Relaxed crystal structures

Na2Li3CuO4 (C2/m), relaxed in r2SCAN:
{"group": "C2/m", "cell": {"a": 4.804, "b": 9.488, "c": 5.109, "beta": 110.54}, "sites": [["Na", "4g", 0, 0.3146, 0], ["Li", "2a", 0, 0, 0], ["Li", "4h", 0, 0.2135, 0.5], ["Cu", "2d", 0, 0.5, 0.5], ["O", "8j", 0.2428, 0.1361, 0.2884]]}

LiCuO (I4/mmm), relaxed in r2SCAN:
{"group": "I4/mmm", "cell": {"a": 8.393, "c": 3.824}, "sites": [["Li", "8i", 0.3518, 0, 0], ["Cu", "8h", 0.3412, 0.3412, 0], ["O", "8j", 0.1904, 0.5, 0]]}

LiCuO (Cmme), relaxed in r2SCAN:
{"group": "Cmme", "cell": {"a": 5.298, "b": 4.867, "c": 4.71}, "sites": [["Li", "4a", 0.25, 0, 0], ["Cu", "4d", 0, 0, 0.5], ["O", "4g", 0, 0.25, 0.1955]]}

Li3CuO2 (Ibam), relaxed in r2SCAN:
{"group": "Ibam", "cell": {"a": 4.685, "b": 9.33, "c": 5.008}, "sites": [["Li", "8g", 0, 0.2433, 0.25], ["Cu", "4c", 0, 0, 0], ["Li", "4b", 0.5, 0, 0.25], ["O", "8j", 0.2828, 0.1384, 0]]}
